Relaxed surfaces of Be2TePo (R3m)

Miller indices refer to the conventional cell with roughly a = 4.1 Å, c = 19.9 Å. A slab's termination, or an adsorbate's site, needn't be the most stable one. Unless it was free, the lattice is the bulk crystal's, which may come from another functional.

A (01-18) slab (14 Be, 7 Po and 7 Te atoms), relaxed in r2SCAN+rVV10 with the first 12 atoms held:
28
Lattice="4.0593 0 0 0 11.4838 0 0 0 26.5675" pbc="T T F"
Be 0 11.421 11.211
Po 2.03 4.273 11.252
Be 0 5.739 11.296
Te 2.03 10.016 11.253
Be 2.03 8.552 13.241
Po 0 1.403 13.282
Be 2.03 2.87 13.326
Te 0 7.146 13.283
Te 2.03 4.276 15.314
Be 0 5.682 15.272
Po 2.03 10.017 15.313
Be 0 0 15.357
Po 2.03 9.955 6.966
Te 2.03 4.131 7.103
Be 0 5.244 7.697
Be 0 11.125 7.677
Be 2.03 2.8 9.158
Po 0 7.188 9.213
Be 2.03 8.681 9.176
Te 0 1.409 9.252
Te 0 1.462 17.3
Be 2.03 2.858 17.35
Po 0 7.143 17.367
Be 2.03 8.632 17.451
Be 0 11.116 18.821
Be 0 5.261 18.939
Te 2.03 10.025 19.457
Po 2.03 4.065 19.604

A (11-20) slab (14 Be, 7 Po and 7 Te atoms), relaxed in r2SCAN+rVV10:
28
Lattice="7.0309 0 0 2.3436 6.6328 0 0 0 26.4779" pbc="T T F"
Po 4.736 5.753 6.879
Te 7.046 2.447 7.081
Be 0.282 0.149 7.601
Be 4.953 3.421 7.685
Be 5.77 6.56 9.062
Te 3.446 2.372 9.213
Be 8.14 3.154 9.158
Po 8.132 5.688 9.166
Te 6.979 2.385 11.214
Be 4.634 3.156 11.236
Po 4.637 5.7 11.175
Be 9.315 6.581 11.21
Te 3.456 2.379 13.239
Be 8.145 3.158 13.239
Po 8.147 5.695 13.239
Be 5.797 6.574 13.239
Be 4.634 3.156 15.242
Te 6.979 2.385 15.264
Po 4.637 5.7 15.303
Be 9.315 6.581 15.267
Te 3.446 2.372 17.265
Be 8.14 3.154 17.319
Po 8.132 5.688 17.312
Be 5.77 6.56 17.416
Be 4.953 3.421 18.793
Be 0.282 0.149 18.877
Te 7.046 2.447 19.396
Po 4.736 5.753 19.599

A (11-20) slab (20 Be, 10 Po and 10 Te atoms), relaxed in r2SCAN+rVV10 with the first 16 atoms held:
40
Lattice="7.0309 0 0 2.3436 6.6328 0 0 0 32.5669" pbc="T T F"
Te 3.515 2.419 13.239
Be 1.172 3.196 13.239
Po 8.203 5.734 13.239
Be 5.859 6.617 13.239
Te 7.031 2.419 15.269
Be 4.687 3.196 15.269
Po 4.687 5.734 15.269
Be 2.344 6.617 15.269
Te 3.515 2.419 17.298
Be 1.172 3.196 17.298
Po 8.203 5.734 17.298
Be 5.859 6.617 17.298
Te 7.031 2.419 19.328
Be 4.687 3.196 19.328
Po 4.687 5.734 19.328
Be 2.344 6.617 19.328
Po 4.795 5.793 6.874
Te 7.107 2.488 7.085
Be 0.342 0.19 7.6
Be 5.013 3.464 7.684
Be 5.829 6.6 9.057
Te 3.508 2.412 9.212
Be 1.17 3.194 9.162
Po 8.192 5.729 9.164
Te 7.038 2.424 11.216
Be 4.694 3.198 11.235
Po 4.698 5.742 11.17
Be 2.343 6.619 11.21
Be 1.179 3.198 21.332
Te 3.522 2.424 21.351
Po 8.214 5.742 21.397
Be 5.859 6.619 21.357
Te 7.023 2.412 23.355
Be 4.686 3.194 23.405
Po 4.676 5.729 23.403
Be 9.345 6.6 23.51
Be 1.498 3.464 24.883
Be 3.857 0.19 24.967
Te 3.592 2.488 25.482
Po 8.311 5.793 25.693
